Relaxed crystal structures

PdO2 (Pa-3), relaxed in r2SCAN:
{"group": "Pa-3", "cell": {"a": 4.891}, "sites": [["Pd", "4a", 0, 0, 0], ["O", "8c", 0.3441, 0.3441, 0.3441]]}

AgO2 (Pa-3), relaxed in r2SCAN:
{"group": "Pa-3", "cell": {"a": 5.056}, "sites": [["Ag", "4a", 0, 0, 0], ["O", "8c", 0.3367, 0.3367, 0.3367]]}

PdO2 (P63mc), relaxed in r2SCAN:
{"group": "P6_3mc", "cell": {"a": 3.053, "c": 8.803}, "sites": [["Pd", "2b", "1/3", "2/3", 0.25], ["O", "2a", 0, 0, 0.3602], ["O", "2b", "1/3", "2/3", 0.6399]]}

PdO2 (Pnma), relaxed in r2SCAN:
{"group": "Pnma", "cell": {"a": 9.857, "b": 3.061, "c": 4.366}, "sites": [["Pd", "4c", 0.1327, 0.25, 1.0156], ["O", "4c", 0.8014, 0.25, 0.235], ["O", "4c", 0.9595, 0.25, 0.7679]]}
